Relaxed surfaces of KTa10Nb4S4 (P4/mmm)

Miller indices refer to the conventional cell with roughly a = 4.7 Å, c = 16.9 Å. A slab's termination, or an adsorbate's site, needn't be the most stable one. Unless it was free, the lattice is the bulk crystal's, which may come from another functional.

A (001) slab (2 K, 8 Nb, 8 S and 20 Ta atoms), relaxed in r2SCAN:
38
Lattice="6.6324 0 0 0 6.6324 0 0 0 32.3971" pbc="T T F"
K 0 0 7.975
S 1.652 1.652 10.205
S 4.98 1.652 10.205
S 1.652 4.98 10.205
S 4.98 4.98 10.205
Nb 3.316 0 11.227
Nb 0 3.316 11.227
Nb 3.316 3.316 11.201
Nb 0 0 11.309
Ta 1.663 1.663 12.933
Ta 4.969 1.663 12.933
Ta 1.663 4.969 12.933
Ta 4.969 4.969 12.933
Ta 0 0 14.533
Ta 3.316 0 14.529
Ta 0 3.316 14.529
Ta 3.316 3.316 14.523
Ta 1.658 1.658 16.199
Ta 4.974 1.658 16.199
Ta 1.658 4.974 16.199
Ta 4.974 4.974 16.199
Ta 0 0 17.874
Ta 3.316 0 17.868
Ta 0 3.316 17.868
Ta 3.316 3.316 17.864
Ta 1.653 1.653 19.464
Ta 4.98 1.653 19.464
Ta 1.653 4.98 19.464
Ta 4.98 4.98 19.464
Nb 3.316 3.316 21.088
Nb 0 0 21.196
Nb 3.316 0 21.17
Nb 0 3.316 21.17
S 1.664 1.664 22.192
S 4.968 1.664 22.192
S 1.664 4.968 22.192
S 4.968 4.968 22.192
K 3.316 3.316 24.422

A (100) slab (3 K, 12 Nb, 12 S and 30 Ta atoms), relaxed in r2SCAN with the first 19 atoms held:
57
Lattice="4.6898 0 0 0 16.8371 0 0 0 27.2845" pbc="T T F"
Ta 0 0 12.47
Ta 2.345 1.664 12.47
Ta 0 3.261 12.47
Nb 2.345 4.96 12.47
S 0 6 12.47
S 0 10.837 12.47
Nb 2.345 11.877 12.47
Ta 0 13.577 12.47
Ta 2.345 15.173 12.47
Ta 2.345 0 14.815
Ta 0 1.663 14.815
Ta 2.345 3.261 14.815
Nb 0 4.919 14.815
S 2.345 6 14.815
K 0 8.419 14.815
S 2.345 10.837 14.815
Nb 0 11.918 14.815
Ta 2.345 13.577 14.815
Ta 0 15.174 14.815
S 0 5.509 7.474
S 0 11.328 7.474
Ta 0 3.039 7.778
Ta 0 13.798 7.778
Ta 0 0 7.888
Ta 2.345 1.588 7.883
Nb 2.345 4.71 7.936
Nb 2.345 12.128 7.936
Ta 2.345 15.249 7.883
K 0 8.419 8.927
Ta 2.345 3.231 10.134
Nb 0 4.933 10.122
S 2.345 6.002 10.088
S 2.345 10.835 10.088
Nb 0 11.905 10.122
Ta 2.345 13.606 10.134
Ta 2.345 0 10.169
Ta 0 1.616 10.189
Ta 0 15.222 10.189
Ta 0 0 17.119
Ta 2.345 1.622 17.102
Ta 0 3.236 17.149
Ta 0 13.601 17.149
Ta 2.345 15.216 17.102
Nb 2.345 4.972 17.188
S 0 6.015 17.182
S 0 10.822 17.182
Nb 2.345 11.865 17.188
Nb 0 4.714 19.343
Nb 0 12.123 19.343
Ta 2.345 0 19.393
Ta 0 1.604 19.391
Ta 0 15.233 19.391
Ta 2.345 3.073 19.497
K 0 8.419 19.515
Ta 2.345 13.764 19.497
S 2.345 5.581 19.804
S 2.345 11.256 19.804

A (001) slab (1 K, 4 Nb, 4 S and 10 Ta atoms), relaxed in r2SCAN with the first 8 atoms held:
19
Lattice="4.6898 0 0 0 4.6898 0 0 0 29.9788" pbc="T T F"
Ta 0 0 12.117
Ta 2.345 2.345 12.116
Ta 2.345 0 13.78
Ta 0 2.345 13.78
Ta 0 0 15.443
Ta 2.345 2.345 15.444
Ta 2.345 0 17.041
Ta 0 2.345 17.041
S 2.345 0 7.817
S 0 2.345 7.817
Nb 0 0 8.802
Nb 2.345 2.345 8.799
Ta 2.345 0 10.516
Ta 0 2.345 10.516
Nb 0 0 18.697
Nb 2.345 2.345 18.748
S 2.345 0 19.794
S 0 2.345 19.794
K 0 0 22.155

A (101) slab (3 K, 12 Nb, 12 S and 30 Ta atoms), relaxed in r2SCAN with the first 27 atoms held:
57
Lattice="4.6898 0 0 0 17.4781 0 0 0 30.0746" pbc="T T F"
Ta 0 16.564 12.095
S 0 8.552 12.298
Ta 2.345 0.624 12.524
Nb 2.345 9.554 12.577
Nb 0 2.222 12.969
Ta 0 11.191 13.033
S 2.345 3.263 13.259
Ta 2.345 12.729 13.461
K 0 5.593 13.908
Ta 0 14.332 13.908
Ta 2.345 15.935 14.354
S 2.345 7.923 14.557
Nb 0 8.964 14.847
Ta 0 17.473 14.783
Nb 2.345 1.632 15.239
Ta 2.345 10.562 15.292
S 0 2.634 15.518
Ta 0 12.101 15.72
Ta 2.345 13.703 16.167
Ta 0 15.305 16.613
S 0 7.294 16.816
Ta 2.345 16.844 17.042
Nb 2.345 8.296 17.095
Nb 0 0.963 17.487
Ta 0 9.933 17.551
S 2.345 2.005 17.777
Ta 2.345 11.471 17.979
S 0 10.408 7.653
Nb 2.345 11.039 8.286
Ta 0 12.713 8.574
Ta 2.345 14.073 9.065
Ta 0 15.606 9.481
K 0 6.672 9.618
Ta 2.345 17.151 9.909
S 2.345 9.179 10.008
Ta 0 1.126 10.199
Nb 0 10.24 10.325
S 0 3.61 10.622
Nb 2.345 2.682 10.817
Ta 2.345 11.871 10.792
Ta 0 13.415 11.278
Ta 2.345 14.985 11.687
Ta 0 13.044 18.384
K 0 4.403 18.661
Ta 2.345 14.615 18.794
Nb 0 7.919 19.26
Ta 0 16.15 19.296
S 2.345 6.958 19.454
Nb 2.345 0.329 19.755
Ta 2.345 9.44 19.879
S 0 1.287 20.038
Ta 0 10.887 20.164
Ta 2.345 12.426 20.593
Ta 0 13.942 21.014
Ta 2.345 15.299 21.5
Nb 0 16.99 21.81
S 2.345 0.088 22.451

A (201) slab (5 K, 20 Nb, 20 S and 50 Ta atoms), relaxed in r2SCAN with the first 34 atoms held:
95
Lattice="4.6898 0 0 0 33.9993 0 0 0 26.8389" pbc="T T F"
Ta 2.345 2.583 11.38
Ta 0 19.582 11.38
Nb 0 4.225 11.609
Nb 2.345 21.265 11.614
S 2.345 5.296 11.758
S 0 22.296 11.758
K 0 7.691 12.091
S 2.345 10.086 12.425
S 0 27.086 12.425
Nb 0 11.157 12.574
Nb 2.345 28.116 12.568
Ta 2.345 12.8 12.803
Ta 0 29.8 12.803
Ta 0 14.382 13.023
Ta 2.345 31.381 13.023
Ta 2.345 16.029 13.253
Ta 0 33.029 13.253
Ta 2.345 0.677 13.482
Ta 0 17.677 13.482
Ta 0 2.259 13.702
Ta 2.345 19.259 13.702
Nb 2.345 3.942 13.937
Nb 0 20.901 13.931
S 0 4.973 14.08
S 2.345 21.972 14.08
K 0 24.367 14.414
S 0 9.763 14.747
S 2.345 26.763 14.747
Nb 2.345 10.793 14.891
Nb 0 27.834 14.897
Ta 0 12.476 15.125
Ta 2.345 29.476 15.125
Ta 2.345 14.058 15.346
Ta 0 31.058 15.346
S 2.345 11.352 7.528
S 0 28.251 7.562
Nb 0 12.002 8.09
Nb 2.345 28.973 8.109
Ta 2.345 13.724 8.19
Ta 0 30.661 8.2
Ta 0 15.126 8.495
Ta 2.345 32.078 8.507
Ta 2.345 16.696 8.707
Ta 0 33.665 8.707
Ta 2.345 1.247 8.937
Ta 0 18.28 8.942
Ta 0 2.686 9.028
Ta 2.345 19.737 9.044
S 0 5.172 9.099
S 2.345 22.259 9.088
Nb 2.345 4.347 9.407
Nb 0 21.343 9.415
K 0 24.934 9.459
S 0 10.487 10.092
S 2.345 27.399 10.077
Nb 2.345 11.467 10.231
Nb 0 28.469 10.237
Ta 0 13.171 10.478
Ta 2.345 30.145 10.495
Ta 2.345 14.761 10.77
Ta 0 31.742 10.769
Ta 0 16.371 10.978
Ta 2.345 33.349 10.977
Ta 0 0.958 11.212
Ta 2.345 17.965 11.207
Ta 0 15.701 15.543
Ta 2.345 32.681 15.54
Ta 0 0.293 15.744
Ta 2.345 17.323 15.751
Ta 2.345 1.89 16.013
Ta 0 18.926 16.003
Nb 0 3.568 16.256
Nb 2.345 20.643 16.302
S 2.345 4.629 16.428
S 0 21.676 16.41
K 0 7.12 16.995
Nb 0 10.717 17.091
Nb 2.345 27.655 17.092
S 2.345 9.793 17.41
S 0 26.754 17.416
Ta 2.345 12.324 17.482
Ta 0 29.281 17.478
Ta 0 13.795 17.565
Ta 2.345 30.758 17.574
Ta 2.345 15.401 17.81
Ta 0 32.353 17.822
Ta 0 17.015 17.985
Ta 2.345 33.94 18.007
Ta 0 1.352 18.309
Ta 2.345 18.46 18.288
Nb 2.345 3.042 18.397
Nb 0 20.1 18.388
K 0 23.765 18.76
S 0 3.773 18.923
S 2.345 20.922 18.96

A (201) slab (5 K, 20 Nb, 20 S and 50 Ta atoms), relaxed in r2SCAN with the first 39 atoms held:
95
Lattice="4.6898 0 0 0 33.9993 0 0 0 28.8278" pbc="T T F"
K 0 24.367 12.091
S 0 9.763 12.425
S 2.345 26.763 12.425
Nb 2.345 10.793 12.568
Nb 0 27.834 12.574
Ta 0 12.476 12.803
Ta 2.345 29.476 12.803
Ta 2.345 14.058 13.023
Ta 0 31.058 13.023
Ta 0 15.706 13.253
Ta 2.345 32.705 13.253
Ta 0 0.354 13.482
Ta 2.345 17.354 13.482
Ta 2.345 1.936 13.702
Ta 0 18.935 13.702
Nb 0 3.578 13.931
Nb 2.345 20.618 13.937
S 2.345 4.649 14.08
S 0 21.649 14.08
K 0 7.044 14.414
S 2.345 9.439 14.747
S 0 26.439 14.747
Nb 0 10.51 14.897
Nb 2.345 27.469 14.891
Ta 2.345 12.153 15.125
Ta 0 29.153 15.125
Ta 0 13.735 15.346
Ta 2.345 30.734 15.346
Ta 2.345 15.382 15.575
Ta 0 32.382 15.575
Ta 2.345 0.031 15.805
Ta 0 17.03 15.805
Ta 0 1.612 16.025
Ta 2.345 18.612 16.025
Nb 2.345 3.295 16.259
Nb 0 20.254 16.254
S 0 4.326 16.403
S 2.345 21.325 16.403
K 0 23.72 16.736
S 0 10.927 7.567
Nb 2.345 11.633 8.121
Ta 0 13.329 8.181
Ta 2.345 14.741 8.484
Ta 0 16.309 8.702
Ta 2.345 17.874 8.902
Ta 0 19.31 8.993
S 0 21.785 9.079
Nb 2.345 20.959 9.394
S 0 27.568 9.92
K 0 7.526 10.01
S 2.345 10.034 10.08
Nb 0 11.141 10.235
Nb 2.345 28.31 10.424
Ta 2.345 12.817 10.494
Ta 0 30.005 10.477
Ta 0 14.411 10.774
Ta 2.345 31.416 10.797
Ta 2.345 16.007 10.973
Ta 0 33.027 11.014
Ta 0 17.602 11.214
Ta 2.345 0.643 11.255
Ta 0 2.113 11.344
S 0 4.644 11.444
Ta 2.345 19.202 11.372
Nb 0 20.864 11.601
Nb 2.345 3.735 11.736
S 2.345 21.942 11.72
S 0 9.07 17.077
Nb 0 27.387 17.089
Nb 2.345 10.107 17.242
Ta 0 11.834 17.431
S 2.345 26.459 17.384
Ta 2.345 28.993 17.483
Ta 2.345 13.443 17.61
Ta 0 30.456 17.568
Ta 0 15.032 17.849
Ta 2.345 32.077 17.809
Ta 0 33.697 18.021
Ta 2.345 16.641 18.053
Ta 2.345 1.133 18.338
Nb 0 2.779 18.397
Ta 0 18.223 18.351
Nb 2.345 19.922 18.584
S 0 20.908 18.738
S 2.345 3.6 18.939
K 0 6.387 19.072
Nb 0 10.053 19.398
S 2.345 9.127 19.74
Ta 2.345 11.65 19.774
Ta 0 13.114 19.882
Ta 2.345 14.699 20.109
Ta 0 16.253 20.345
Ta 2.345 17.66 20.651
Nb 0 19.381 20.732
S 2.345 20.033 21.289

A (210) slab (5 K, 20 Nb, 20 S and 50 Ta atoms), relaxed in r2SCAN with the first 38 atoms held:
95
Lattice="10.4867 0 0 0 16.8371 0 0 0 24.9981" pbc="T T F"
Ta 1.049 0 10.926
Ta 6.292 1.663 10.926
Ta 1.049 3.261 10.926
Nb 6.292 4.919 10.926
S 1.049 6 10.926
K 6.292 8.419 10.926
S 1.049 10.837 10.926
Nb 6.292 11.918 10.926
Ta 1.049 13.577 10.926
Ta 6.292 15.174 10.926
Ta 4.195 0 11.975
Ta 9.438 1.664 11.975
Ta 4.195 3.261 11.975
Nb 9.438 4.96 11.975
S 4.195 6 11.975
S 4.195 10.837 11.975
Nb 9.438 11.877 11.975
Ta 4.195 13.577 11.975
Ta 9.438 15.173 11.975
Ta 7.341 0 13.023
Ta 2.097 1.663 13.023
Ta 7.341 3.261 13.023
Nb 2.097 4.919 13.023
S 7.341 6 13.023
K 2.097 8.419 13.023
S 7.341 10.837 13.023
Nb 2.097 11.918 13.023
Ta 7.341 13.577 13.023
Ta 2.097 15.174 13.023
Ta 0 0 14.072
Ta 5.243 1.664 14.072
Ta 0 3.261 14.072
Nb 5.243 4.96 14.072
S 0 6 14.072
S 0 10.837 14.072
Nb 5.243 11.877 14.072
Ta 0 13.577 14.072
Ta 5.243 15.173 14.072
S 1.886 5.406 7.572
S 1.886 11.431 7.572
Ta 7.456 1.549 7.916
Ta 2.355 3.04 7.932
Ta 2.355 13.797 7.932
Ta 7.456 15.288 7.916
Ta 2.29 0 7.962
Nb 7.425 4.394 7.952
Nb 7.425 12.443 7.952
K 1.194 8.419 8.413
Ta 5.231 0 8.742
S 5.296 5.636 8.7
S 5.296 11.201 8.7
Ta 0.094 1.611 8.794
Ta 5.229 3.026 8.773
Ta 5.229 13.811 8.773
Ta 0.094 15.226 8.794
Nb 10.439 4.662 8.907
Nb 10.439 12.176 8.907
Nb 3.162 4.908 9.807
S 8.413 5.841 9.802
S 8.413 10.996 9.802
Nb 3.162 11.93 9.807
Ta 8.395 0 9.91
Ta 8.389 3.128 9.938
Ta 8.389 13.709 9.938
Ta 3.163 1.599 9.99
Ta 3.163 15.238 9.99
Ta 8.372 1.6 15.005
Ta 8.372 15.237 15.005
Ta 3.143 0 15.088
Ta 3.146 3.132 15.057
Ta 3.146 13.706 15.057
Nb 8.366 4.904 15.181
S 3.117 5.867 15.194
S 3.117 10.97 15.194
Nb 8.366 11.933 15.181
Nb 1.09 4.672 16.095
Nb 1.09 12.165 16.095
Ta 0.956 1.611 16.206
Ta 6.309 3.038 16.214
Ta 6.309 13.799 16.214
Ta 0.956 15.226 16.206
Ta 6.31 0 16.25
S 6.241 5.652 16.329
S 6.241 11.185 16.329
K 9.55 8.419 16.423
K 4.738 8.419 16.459
Ta 9.251 0 17.036
Ta 4.09 1.56 17.069
Ta 9.182 3.035 17.062
Nb 4.095 4.385 17.051
Nb 4.095 12.452 17.051
Ta 9.182 13.802 17.062
Ta 4.09 15.277 17.069
S 9.632 5.405 17.423
S 9.632 11.432 17.423

A (203) slab (5 K, 20 Nb, 20 S and 50 Ta atoms), relaxed in r2SCAN with the first 61 atoms held:
95
Lattice="4.6898 0 0 0 36.4953 0 0 0 31.0046" pbc="T T F"
S 0 7.287 12.107
S 2.345 25.535 12.107
Ta 2.345 13.728 12.257
Ta 0 31.975 12.257
S 0 20.168 12.406
Nb 2.345 8.247 12.508
Nb 0 26.533 12.524
Ta 0 15.262 12.898
Ta 2.345 33.51 12.898
Ta 0 9.815 13.163
Ta 2.345 28.063 13.163
K 0 4.152 13.339
Ta 2.345 16.736 13.514
Ta 0 34.984 13.514
Ta 2.345 11.289 13.779
Ta 0 29.537 13.779
Nb 2.345 0.057 14.169
Nb 0 18.266 14.153
S 2.345 6.383 14.271
S 0 24.631 14.271
Ta 0 12.824 14.42
Ta 2.345 31.071 14.42
S 0 1.016 14.57
S 2.345 19.264 14.57
Nb 0 7.381 14.688
Nb 2.345 25.591 14.672
Ta 2.345 14.359 15.062
Ta 0 32.606 15.062
Ta 2.345 8.911 15.327
Ta 0 27.159 15.327
K 0 21.496 15.502
Ta 0 15.832 15.677
Ta 2.345 34.08 15.677
Ta 0 10.385 15.943
Ta 2.345 28.632 15.943
Nb 2.345 17.4 16.333
Nb 0 35.61 16.317
S 0 5.479 16.435
S 2.345 23.727 16.435
Ta 2.345 11.92 16.584
Ta 0 30.167 16.584
S 2.345 0.112 16.734
S 0 18.36 16.734
Nb 2.345 6.439 16.836
Nb 0 24.725 16.851
Ta 0 13.454 17.225
Ta 2.345 31.702 17.226
Ta 0 8.007 17.491
Ta 2.345 26.255 17.491
K 0 2.344 17.666
Ta 2.345 14.928 17.841
Ta 0 33.176 17.841
Ta 2.345 9.481 18.106
Ta 0 27.729 18.107
Nb 0 16.458 18.48
Nb 2.345 34.744 18.496
S 2.345 4.575 18.598
Ta 0 11.016 18.748
Ta 2.345 29.263 18.748
S 2.345 17.456 18.897
S 0 35.704 18.897
S 0 9.709 7.715
K 0 6.672 8.184
Nb 2.345 10.277 8.441
Ta 0 11.887 8.928
Ta 2.345 13.185 9.574
S 2.345 8.204 9.895
S 0 26.967 9.883
Ta 0 14.672 10.198
Nb 0 9.226 10.386
Nb 2.345 27.547 10.569
Ta 2.345 16.173 10.839
Ta 2.345 10.783 11.024
Ta 0 29.181 11.041
Ta 0 17.62 11.362
K 0 23.126 11.383
Ta 0 12.246 11.687
Ta 2.345 30.459 11.714
Nb 2.345 19.061 12.129
Nb 0 5.713 18.887
Ta 2.345 12.503 19.317
Ta 0 30.782 19.288
Ta 2.345 7.132 19.636
Ta 0 13.956 20.001
Ta 2.345 32.059 19.956
Ta 0 8.573 20.156
Nb 0 33.717 20.441
Nb 2.345 15.56 20.645
Ta 2.345 10.08 20.798
S 0 16.428 21.046
S 2.345 34.231 21.139
Ta 0 11.554 21.434
Ta 2.345 12.848 22.077
Nb 0 14.495 22.602
S 2.345 14.964 23.321

A (111) slab (4 K, 16 Nb, 16 S and 40 Ta atoms), relaxed in r2SCAN with the first 30 atoms held:
76
Lattice="6.6324 0 0 3.3162 17.1606 0 0 0 29.0659" pbc="T T F"
K 6.632 6.978 12.193
Ta 4.974 15.559 12.193
Ta 8.29 15.559 12.193
Ta 1.658 1.597 12.823
Ta 4.974 1.597 12.823
Nb 3.316 10.372 12.862
Nb 6.632 10.412 12.869
S 1.658 4.285 13.353
S 4.974 4.285 13.353
Ta 3.316 13.606 13.499
Ta 6.632 13.606 13.499
Ta 3.316 16.87 14.142
Ta 6.632 16.87 14.141
S 4.974 9.031 14.287
S 8.29 9.031 14.287
Nb 3.316 2.904 14.771
Nb 6.632 2.944 14.779
Ta 4.974 11.719 14.817
Ta 8.29 11.719 14.817
K 3.316 6.337 15.447
Ta 4.974 14.918 15.447
Ta 8.29 14.918 15.447
Ta 1.658 0.956 16.077
Ta 4.974 0.956 16.077
Nb 6.632 9.731 16.115
Nb 3.316 9.771 16.123
S 1.658 3.644 16.606
S 4.974 3.644 16.606
Ta 3.316 12.965 16.752
Ta 6.632 12.965 16.752
S 4.938 10.925 7.761
S 8.327 10.925 7.761
Ta 5.261 13.264 8.323
Ta 8.004 13.264 8.323
K 3.316 7.324 8.998
Ta 5.033 16.124 9.09
Ta 8.231 16.124 9.09
Nb 3.316 11.122 9.628
Nb 6.632 11.087 9.596
Ta 1.646 2.147 9.841
Ta 4.987 2.147 9.841
S 1.653 4.704 9.89
S 4.979 4.704 9.89
Ta 3.316 14.24 10.184
Ta 6.632 14.316 10.371
Ta 3.316 0.323 10.924
Ta 6.632 0.298 10.916
S 4.963 9.708 11.007
S 8.302 9.708 11.007
Nb 6.632 3.625 11.4
Nb 3.316 3.663 11.418
Ta 4.973 12.376 11.543
Ta 8.292 12.376 11.543
Ta 3.316 16.157 17.321
Ta 6.632 16.157 17.33
S 1.659 8.525 17.772
S 4.973 8.525 17.772
Nb 3.316 2.312 18.046
Nb 6.632 2.281 18.036
Ta 4.975 11.178 18.038
Ta 8.29 11.178 18.038
Ta 4.97 14.245 18.719
Ta 8.295 14.245 18.719
K 6.632 5.825 18.796
Ta 1.659 0.186 19.207
Ta 4.974 0.186 19.207
Nb 3.316 9.631 19.431
Nb 6.632 9.654 19.444
Ta 3.316 12.322 19.945
Ta 6.632 12.332 19.94
S 1.651 2.733 19.987
S 4.981 2.733 19.987
Ta 3.316 15.559 20.571
Ta 6.632 15.562 20.564
Nb 3.316 1.064 21.081
Nb 6.632 1.057 21.081

A (102) slab (3 K, 12 Nb, 12 S and 30 Ta atoms), relaxed in r2SCAN with the first 34 atoms held:
57
Lattice="4.6898 0 0 0 19.2735 0 0 0 31.6426" pbc="T T F"
Ta 0 16.416 12.287
Nb 2.345 6.952 12.383
K 0 2.79 12.749
Ta 2.345 12.426 12.749
Nb 2.345 17.901 13.114
Ta 0 8.437 13.21
Ta 0 13.879 13.558
S 0 18.809 13.62
S 2.345 4.902 13.925
Ta 2.345 9.832 13.987
Ta 2.345 15.275 14.335
Nb 0 5.847 14.452
Ta 0 11.285 14.797
Nb 0 16.724 15.142
Ta 2.345 7.296 15.259
Ta 2.345 12.739 15.607
S 2.345 17.668 15.669
S 0 3.761 15.974
Ta 0 8.691 16.036
Ta 0 14.134 16.384
Nb 2.345 4.67 16.48
K 0 0.507 16.846
Ta 2.345 10.144 16.846
Nb 2.345 15.618 17.211
Ta 0 6.155 17.307
Ta 0 11.597 17.655
S 0 16.527 17.717
S 2.345 2.62 18.022
Ta 2.345 7.55 18.084
Ta 2.345 12.993 18.432
Nb 0 3.565 18.549
Ta 0 9.003 18.894
Nb 0 14.441 19.239
Ta 2.345 5.013 19.356
S 0 8.971 7.785
K 0 5.893 7.916
Nb 2.345 9.457 8.571
Ta 0 11.003 9.233
S 2.345 7.227 9.775
Ta 2.345 12.21 10.017
Nb 0 8.189 10.376
Ta 0 13.629 10.806
Ta 2.345 9.655 11.194
Ta 2.345 15.042 11.604
S 0 6.091 11.852
Ta 0 11.03 12.016
Ta 2.345 10.403 19.627
S 2.345 15.301 19.746
Ta 0 6.391 20.03
Ta 0 11.766 20.47
Ta 2.345 7.808 20.831
Nb 2.345 13.277 21.297
Ta 0 9.213 21.628
S 0 14.105 21.795
Ta 2.345 10.422 22.408
Nb 0 12.002 23.115
S 2.345 12.384 23.884
